Relaxed point defects in W5Ni6Pd7 (Pmmm)

Each is one defect in a periodic cell, named by the atoms that it adds and removes. Nearby atoms may have rearranged, and its site needn't be the most stable one. Unless it was free, the lattice is the bulk crystal's, which may come from another functional.

One Ni vacancy (Ni35Pd42W30), relaxed in r2SCAN:
107
Lattice="8.0899 3.7624 0 -8.0899 7.5248 0 -16.1799 15.0497 15.9957" pbc="T T T"
W -2.698 3.756 0
W -0.002 3.768 0
W 2.698 3.758 0.002
W 5.402 3.767 0.001
W -8.079 7.526 0
W -2.713 7.524 0
W -0.013 7.519 0
W 2.693 7.53 0.002
W -5.395 7.525 0.108
Ni -1.341 1.885 1.269
Ni -4.055 5.647 1.278
Ni -1.354 5.641 1.267
Ni 1.348 5.645 1.264
Ni 4.041 5.643 1.264
Ni -6.738 9.404 1.275
Ni -4.051 9.403 1.279
Ni -1.348 9.405 1.266
Ni 1.348 9.408 1.276
Ni -2.709 7.524 2.445
Ni -2.692 3.753 2.459
Ni -0.003 3.771 2.473
Ni -8.083 7.526 2.458
Ni 0 7.515 2.471
Ni 2.701 7.532 2.457
Ni -5.396 11.281 2.457
Ni -2.697 11.297 2.458
W -1.338 5.642 3.714
W -4.029 5.655 3.694
W -9.439 9.407 3.719
W -6.759 9.393 3.683
W -4.033 9.399 3.697
W -1.342 9.404 3.703
W 1.336 9.417 3.685
W -6.741 13.171 3.712
W -4.048 13.167 3.718
Pd -5.384 7.526 4.999
Pd -8.087 7.523 5.102
Pd -2.709 7.526 5.051
Pd 0.01 7.54 5.111
Pd -10.803 11.303 5.062
Pd -8.083 11.274 5.113
Pd -5.384 11.272 5.057
Pd -2.715 11.27 5.06
Pd -5.381 15.066 5.058
Pd -4.05 9.391 6.524
Pd -12.137 13.185 6.523
Pd -4.046 13.168 6.517
Pd -9.423 9.401 6.599
Pd -6.765 9.393 6.603
Pd -1.326 9.406 6.605
Pd -9.411 13.174 6.596
Pd -6.76 13.169 6.596
Pd -6.76 16.944 6.603
Pd -10.752 11.292 7.99
W -8.087 11.284 7.994
Pd -5.428 11.282 7.99
Pd -2.667 11.284 7.996
W -0.002 11.287 7.997
Pd -10.748 15.048 7.995
Pd -13.516 15.05 8.004
W -8.084 15.053 7.995
Pd -5.425 15.055 7.991
Pd -9.42 9.407 9.385
Pd -9.412 13.169 9.385
Pd -6.759 13.168 9.384
Pd -14.853 16.928 9.39
Pd -9.416 16.93 9.389
Pd -6.761 16.934 9.391
Pd -12.134 13.174 9.469
Pd -4.046 13.169 9.464
Pd -12.136 16.925 9.471
Pd -10.797 11.291 10.928
Pd -10.795 15.048 10.93
Pd -16.18 15.051 10.878
Pd -8.086 15.051 10.877
Pd -5.382 15.055 10.931
Pd -16.178 18.809 10.877
Pd -13.473 18.807 10.931
Pd -10.799 18.809 10.929
Pd -13.472 15.05 10.96
W -12.132 13.17 12.288
W -9.43 13.167 12.285
W -17.527 16.931 12.285
W -14.837 16.929 12.296
W -12.133 16.928 12.29
W -9.433 16.93 12.284
W -6.746 16.935 12.298
W -14.832 20.694 12.284
W -12.136 20.694 12.275
Ni -10.781 15.048 13.535
Ni -18.879 18.813 13.538
Ni -16.177 18.81 13.523
Ni -13.484 18.808 13.54
Ni -10.79 18.811 13.539
Ni -8.095 18.813 13.521
Ni -16.176 22.575 13.524
Ni -13.483 22.579 13.54
Ni -13.483 15.05 13.611
Ni -17.529 16.933 14.732
Ni -14.835 16.925 14.741
Ni -12.132 16.926 14.743
Ni -9.438 16.931 14.73
Ni -20.225 20.699 14.741
Ni -17.527 20.69 14.732
Ni -14.831 20.694 14.73
Ni -12.139 20.693 14.729
Ni -14.838 24.461 14.743
